Relaxed structures: amorphous Si40Al31Hf29 oxide

A learned potential made each cell by melting and quenching, and DFT then relaxed it at 0 K.

A cell of the glass, with its volume free (Al10Hf10O63Si14), relaxed in r2SCAN+rVV10:
97
Lattice="10.6621 0 0 0 10.6621 0 0 0 10.6621" pbc="T T T"
O 8.813 7.407 0.029
O 3.358 3.795 0.102
Hf 6.52 0.444 0.318
O 8.618 3.817 0.448
Si 9.981 0.944 0.688
O 8.405 0.732 0.802
Si 7.1 4.111 0.843
O 4.905 8.048 0.784
Si 1.238 9.346 1.244
Al 10.16 3.986 1.275
Al 9.684 7.228 1.464
O 0.036 10.399 1.465
O 10.565 2.191 1.584
Si 3.603 4.225 1.596
O 4.617 5.508 1.61
O 10.493 5.676 1.798
O 6.564 2.951 1.9
O 0.63 7.971 1.909
O 2.624 9.792 1.907
O 5.36 0.262 2.043
O 7.195 5.364 1.95
O 2.303 4.666 2.456
Hf 4.281 8.893 2.543
O 4.031 3.013 2.589
O 8.711 7.867 2.76
Al 5.787 6.071 2.867
Al 5.242 1.754 3.043
O 9.612 3.65 3.223
Hf 1.373 6.418 3.16
O 3.068 7.386 3.163
Al 10.326 2.016 3.36
O 5.86 7.713 3.433
Hf 7.457 3.929 3.688
O 9.16 0.991 4.049
O 6.676 2.014 4.144
O 5.845 4.878 4.129
O 1.162 2.1 4.174
Hf 2.579 3.355 4.199
Si 8.992 7.241 4.172
O 8.651 5.656 4.269
O 3.977 1.505 4.423
O 1.065 4.847 4.5
O 10.597 7.252 4.626
O 7.129 10.126 4.607
O 4.517 9.643 4.723
Si 7.744 0.898 4.774
Al 10.006 4.602 4.907
Hf 6.239 8.532 5.328
Si 3.732 0.244 5.42
O 8.642 3.51 5.492
O 8.302 7.831 5.538
O 2.163 10.432 5.478
O 3.287 3.914 5.94
O 5.026 7.127 6.081
O 7.785 1.313 6.366
O 10.219 5.258 6.605
Hf 10.115 7.309 6.761
Si 8.15 2.811 6.87
O 0.317 9.047 6.887
Si 1.358 10.25 6.852
O 4.084 0.654 6.978
O 2.384 7.178 6.976
Si 3.944 6.9 7.188
O 0.672 1.001 7.274
O 6.397 9.229 7.31
Si 3.418 4.044 7.517
O 7.004 3.586 7.605
O 9.509 2.732 7.902
O 4.161 5.463 7.968
O 8.656 7.938 8.135
O 2.411 9.862 8.078
O 9.071 0.077 8.175
O 1.915 3.968 8.225
Al 7.906 9.557 8.179
Si 10.121 1.22 8.32
O 4.378 3.019 8.266
Si 3.508 0.423 8.537
Hf 10.464 4.739 8.599
O 0.349 6.69 8.594
O 4.196 7.857 8.579
Al 5.941 3.314 8.933
O 8.655 5.465 8.931
Al 5.599 8.911 8.934
Hf 1.98 7.827 8.998
O 6.467 7.138 9.331
O 2.616 1.464 9.366
Si 8.107 6.923 9.353
O 4.658 10.377 9.442
O 7.058 9.624 9.738
Al 2.096 3.08 9.797
O 10.562 1.278 9.867
O 6.397 1.972 9.896
O 2.759 6.547 10.244
O 6.094 4.571 10.262
Hf 4.723 6.403 10.331
O 1.306 9.087 10.326
O 0.548 3.9 10.35

A cell of the glass, with its volume free (Al12Hf10O66Si14), relaxed in r2SCAN+rVV10:
102
Lattice="10.8384 0 0 0 10.8384 0 0 0 10.8384" pbc="T T T"
O 2.774 4.973 0.391
Si 7.06 4.805 0.626
O 7.617 8.714 0.781
Si 8.598 7.456 0.878
O 7.649 3.358 1.072
O 5.615 5.324 1.072
O 0.065 5.472 1.145
O 8.039 5.965 1.123
O 0.939 8.197 1.055
O 6.265 10.666 1.341
Al 6.713 1.701 1.429
O 5.085 2.53 1.444
Si 1.632 4.921 1.515
O 3.165 10.08 1.508
Hf 1.084 10.204 1.676
O 9.91 10.46 1.735
Hf 4.84 9.307 1.888
O 1.461 3.388 1.969
O 4.123 7.307 2.13
Al 0.201 6.997 2.226
O 9.428 7.767 2.221
Si 4.862 5.88 2.408
Hf 8.182 10.076 2.505
O 1.831 6.117 2.573
O 7.58 1.169 2.938
O 3.956 4.68 2.891
O 1.226 0.985 3.019
Al 4.531 3.041 3.08
O 6.703 8.7 3.316
Si 1.587 2.542 3.357
O 5.904 6.178 3.628
O 1.469 9.418 3.563
Hf 2.536 7.667 3.718
O 3.104 2.426 3.832
O 4.129 9.048 3.923
O 0.347 7.288 3.989
O 5.345 0.437 4.136
O 5.933 3.093 4.225
Si 6.759 7.385 4.247
O 0.483 3.022 4.42
O 8.259 6.755 4.391
O 9.094 9.536 4.445
Al 1.487 0.026 4.574
Al 6.732 1.445 4.59
Al 9.689 7.835 4.645
Si 4.403 10.288 4.99
O 3.165 6.793 5.274
O 0.047 0.377 5.422
O 8.134 0.884 5.498
O 2.966 10.817 5.461
Si 9.377 10.731 5.625
O 9.545 4.516 5.723
O 1.322 5.028 5.717
Si 0.209 3.867 5.794
Al 5.412 3.63 5.853
O 6.453 7.468 5.901
O 3.889 4.339 6.041
Si 2.785 5.507 6.231
O 5.32 9.76 6.239
O 5.816 1.976 6.441
Hf 8.253 5.778 6.365
O 9.529 7.52 6.372
O 6.47 4.692 6.906
O 0.272 3.01 7.129
Si 5.93 8.537 7.075
O 9.476 10.093 7.141
O 2.672 6.043 7.699
Si 6.218 1.735 8.004
O 4.805 7.927 8.064
O 7.18 8.776 8.1
O 7.726 2.322 8.222
O 8.522 6.218 8.225
Hf 9.156 8.134 8.269
O 1.513 1.03 8.437
Al 5.867 4.577 8.592
O 6.018 0.295 8.655
Al 0.659 2.82 8.79
O 0.291 8.728 8.79
Hf 10.575 10.71 8.772
O 5.295 2.845 8.857
O 3.345 9.961 8.9
O 2.165 3.617 9.302
O 4.432 5.079 9.409
Al 2.676 5.667 9.376
Si 4.106 8.602 9.365
Si 2.487 0.325 9.541
O 10.219 1.678 9.588
O 10.121 4.067 9.636
O 8.922 9.894 9.616
O 0.982 6.285 9.663
O 7.142 4.581 9.841
Hf 8.549 2.774 9.921
O 2.979 7.604 9.943
Al 1.232 7.986 10.111
Hf 6.98 10.158 10.114
Al 10.362 5.641 10.253
O 3.344 1.371 10.376
Hf 3.834 3.278 10.388
O 9.477 7.226 10.357
O 1.265 10.447 10.442
O 5.202 8.946 10.53
O 7.602 1.176 10.759

A cell of the glass, with its volume free (Al10Hf10O63Si14), relaxed in r2SCAN+rVV10:
97
Lattice="10.8656 0 0 0 10.8656 0 0 0 10.8656" pbc="T T T"
O 7.677 1.907 0.139
Si 8.334 3.447 0.144
Si 6.996 8.409 0.189
Al 0.717 0.367 0.281
O 0.107 8.196 0.281
O 8.588 8.441 0.347
O 7.05 4.426 0.445
O 9.999 10.667 0.4
O 2.361 3.796 0.701
Si 1.402 5.121 0.804
O 6.376 7.087 0.837
Hf 5.974 0.711 0.902
O 2.258 6.543 0.854
Hf 4.463 6.8 0.867
O 6.386 9.705 0.948
Hf 3.006 1.887 1.203
O 9.426 3.878 1.227
O 4.969 3.022 1.272
O 1.363 0.804 1.833
O 2.097 8.936 1.759
O 4.162 0.298 2.132
O 0.546 5.31 2.16
Hf 0.431 7.634 2.349
O 6.828 1.267 2.604
O 4.597 5.471 2.716
Al 9.764 4.775 2.752
O 4.556 7.943 2.792
Al 4.75 3.727 2.931
O 9.495 6.62 2.923
Hf 3.355 9.611 3.088
O 3.242 2.793 3.17
O 10.753 9.442 3.26
Al 0.654 0.476 3.39
O 8.632 3.061 3.644
Si 5.24 6.693 3.643
O 6.798 6.623 3.653
Si 7.185 2.278 3.794
O 0.742 2.339 3.901
O 1.566 7.274 3.866
O 9.822 0.661 3.984
O 6.03 3.385 3.981
Al 8.303 7.277 4.094
O 8.287 9.025 4.088
Si 9.571 9.913 4.341
O 2.067 10.765 4.265
Si 2.18 2.979 4.436
O 10.259 4.534 4.609
Al 9.953 2.444 4.674
O 2.235 4.535 4.725
Al 1.589 6.053 5.03
O 4.664 6.703 5.143
O 7.373 1.425 5.196
O 3.602 9.144 5.236
O 4.844 0.689 5.546
O 8.835 6.579 5.609
O 2.557 2.133 5.731
O 10.055 9.839 5.896
Si 9.74 5.339 5.965
Hf 3.002 0.274 6.095
Si 3.933 7.795 6.071
Si 6.286 0.86 6.255
O 2.505 6.971 6.344
O 10.025 2.014 6.379
O 0.388 5.968 6.492
O 6.725 10.278 6.891
O 9.159 4.309 7.05
Hf 10.248 0.046 7.488
O 6.137 1.873 7.542
O 4.6 8.124 7.46
O 1.397 0.235 7.577
Si 1.617 6.369 7.625
Si 9.521 2.903 7.857
O 2.309 5.03 8.076
O 3.943 10.86 8.141
O 8.792 1.367 8.254
Hf 5.65 9.568 8.374
O 0.143 2.901 8.466
O 3.156 2.316 8.558
O 1.422 7.536 8.666
Al 4.788 1.638 8.856
O 9.902 9.564 8.949
Al 2.448 0.662 9.057
Al 7.303 1.864 9.155
O 8.566 3.448 9.339
Hf 1.711 3.59 9.313
O 6.755 8.442 9.462
O 6.208 0.427 9.553
O 5.742 2.981 9.604
O 1.77 10.21 10.111
O 0.634 5.047 10.275
O 1.514 1.711 10.365
Hf 2.042 8.278 10.408
O 4.011 8.23 10.452
Si 9.802 9.227 10.541
O 4.077 1.103 10.585
O 4.558 5.165 10.624
Si 5.575 3.964 10.862

A cell of the glass, with its volume free (Al12Hf10O66Si14), relaxed in r2SCAN+rVV10:
102
Lattice="10.9183 0 0 0 10.9183 0 0 0 10.9183" pbc="T T T"
O 8.611 8.477 0.147
O 10.73 7.061 0.331
Si 3.367 7.671 0.329
Al 4.828 3.833 0.615
Hf 10.692 9.066 0.579
Si 8.346 0.453 0.836
Hf 9.892 3.831 0.799
O 9.873 10.872 0.833
O 8.493 5.343 1.053
O 4.505 8.515 1.13
O 8.306 2.09 1.209
Al 1.871 2.37 1.222
O 5.803 2.549 1.25
O 3.218 3.522 1.244
O 2.117 0.66 1.411
O 0.61 4.612 1.383
O 5.386 5.271 1.352
Al 0.884 6.275 1.481
O 2.521 6.887 1.488
Al 7.947 8.747 1.739
Al 6.951 5.623 1.934
O 1.175 9.225 2.104
O 7.569 10.477 2.061
Si 7.05 2.648 2.22
O 6.757 7.495 2.238
Si 5.236 8.157 2.547
O 9.453 8.433 2.513
Si 1.554 10.73 2.663
O 9.854 3.201 2.846
O 7.337 4.12 2.885
O 1.658 2.72 3
Al 3.031 3.852 3.073
O 0.518 6.947 3.087
O 5.462 9.554 3.333
O 0.304 0.481 3.422
O 4.31 7.146 3.364
O 7.026 1.716 3.547
Si 9.97 7.384 3.643
Al 0.128 2.173 3.681
Hf 2.426 7.92 3.654
Al 6.628 10.873 3.737
O 9.061 6.057 3.756
O 2.667 10.162 3.762
O 2.336 5.223 3.874
O 4.441 3.403 3.957
Hf 8.962 4.174 4.483
O 5.205 0.656 4.774
Al 4.056 10.265 4.899
O 10.109 8.253 4.982
O 7.545 10.178 5.044
Hf 5.618 2.618 5.206
O 10.441 2.802 5.216
O 3.791 8.581 5.228
Si 2.186 5.618 5.441
O 1.731 7.172 5.362
O 7.296 3.748 5.538
O 6.517 6.404 5.551
O 1.904 1.78 6.223
O 3.622 5.537 6.158
Hf 4.823 7.077 6.194
O 1.107 4.757 6.291
O 9.399 5.054 6.314
Al 0.765 3.028 6.431
Si 9.845 8.528 6.536
Si 7.293 9.74 6.56
O 5.79 9 6.8
O 3.876 10.748 6.828
O 8.256 8.44 6.866
Hf 7.491 5.421 7.006
O 10.131 10.084 6.969
O 4.997 3.011 7.074
O 10.846 7.571 7.389
Al 2.532 0.797 7.476
O 7.25 0.018 7.622
O 3.598 8.239 7.833
Si 4.555 9.564 7.769
O 1.582 10.23 7.887
Hf 10.657 5.419 8.016
O 5.653 6.265 7.994
O 0.29 3.299 8.158
O 7.135 3.952 8.31
Si 0.014 10.424 8.323
O 8.772 6.341 8.367
Si 5.72 3.213 8.522
Hf 1.694 8.04 8.563
O 1.413 6.149 8.815
O 10.61 0.954 8.919
O 2.265 1.703 8.98
Al 6.443 0.307 9.163
O 5.089 10.087 9.156
O 5.709 1.863 9.329
Si 0.751 2.158 9.259
O 10.858 9.25 9.453
Si 5.407 6.002 9.584
O 5.023 4.315 9.714
O 9.948 4.798 9.918
O 4.075 6.708 10.154
O 6.76 6.438 10.319
Hf 8.761 6.555 10.341
O 7.583 0.155 10.422
O 2.25 8.536 10.44
O 0.561 2.529 10.853

A cell of the glass, with its volume free (Al12Hf10O66Si14), relaxed in r2SCAN+rVV10:
102
Lattice="10.7963 0 0 0 10.7963 0 0 0 10.7963" pbc="T T T"
O 1.753 0.653 0.19
Al 6.567 5.691 0.235
Si 7.541 1.646 0.4
O 3.409 7.082 0.373
O 7.987 8.881 0.403
Hf 3.777 4.815 1.007
O 7.688 3.026 1.216
O 4.04 0.889 1.29
Si 9.519 6.289 1.279
O 2.37 3.013 1.447
O 7.984 5.789 1.396
O 7.734 0.457 1.48
Si 2.492 1.328 1.457
O 10.214 4.837 1.634
O 5.385 6.007 1.629
Si 8.37 9.785 1.684
O 1.979 5.522 1.763
Al 2.508 7.22 1.898
O 1.451 8.553 1.94
O 9.995 9.898 1.922
Al 0.944 3.98 2.112
O 9.962 7.317 2.413
Si 0.027 8.694 2.627
O 10.433 2.6 2.656
Hf 8.566 3.932 2.705
O 1.893 0.911 2.891
O 4.226 4.262 3.037
O 7.863 9.153 3.074
O 3.481 7.29 3.406
O 4.074 9.953 3.613
Hf 5.517 5.758 3.679
O 1.394 3.922 3.823
O 7.211 4.852 3.791
Si 10.066 1.786 4.012
O 8.438 2.222 3.956
Al 2.907 0.323 4.147
Al 3.076 3.557 4.112
O 5.794 7.86 4.074
Si 4.255 8.483 4.208
O 0.165 8.712 4.255
O 9.762 4.717 4.647
O 9.896 0.32 4.686
O 3.542 1.928 4.801
Hf 7.43 8.68 4.884
Al 7.484 1.326 5.193
O 0.107 2.316 5.437
O 6.062 2.291 5.354
O 8.595 7.144 5.419
O 1.9 10.448 5.387
O 7.119 10.466 5.505
O 2.807 4.531 5.576
Si 0.93 9.203 5.57
O 5.172 5.738 5.652
Hf 0.811 4.18 5.786
Si 9.093 5.682 5.769
O 4.052 8.629 5.806
Si 4.68 1.925 6.063
O 1.67 7.879 6.217
Al 10.136 0.872 6.428
O 8.563 1.783 6.54
Al 4.114 4.895 6.725
O 4.605 0.497 6.79
O 7.952 4.993 6.8
O 10.405 5.626 6.835
O 10.666 9.754 6.794
O 4.217 3.097 7.088
O 6.355 8.279 7.153
Al 7.996 3.243 7.348
Hf 4.784 9.436 7.411
O 1.49 3.411 7.731
O 2.446 5.777 7.735
Si 2.151 7.396 7.695
O 10.593 1.25 8.128
Hf 6.638 6.448 8.051
O 6.64 2.742 8.173
O 5.103 5.148 8.19
O 3.549 7.973 8.346
O 8.579 7.396 8.414
Si 0.409 9.469 8.41
O 9.361 3.552 8.455
O 1.763 10.343 8.477
O 0.883 7.89 8.579
Si 1.839 4.588 8.821
Hf 9.572 5.644 8.858
Hf 5.065 3.188 9.111
Hf 1.774 1.418 9.198
Si 9.904 2.239 9.277
O 3.789 1.557 9.36
O 9.991 9.654 9.401
O 0.601 5.268 9.526
O 7.659 5.309 9.55
O 4.759 9.689 9.723
O 3.045 4.183 9.812
O 5.908 7.075 9.884
Al 8.951 8.362 9.876
Al 4.382 7.96 10.035
O 8.697 1.541 10.054
O 0.389 2.633 10.133
O 6.112 1.496 10.444
Al 4.673 0.488 10.52
O 9.779 6.897 10.595
O 5.465 4.244 10.764
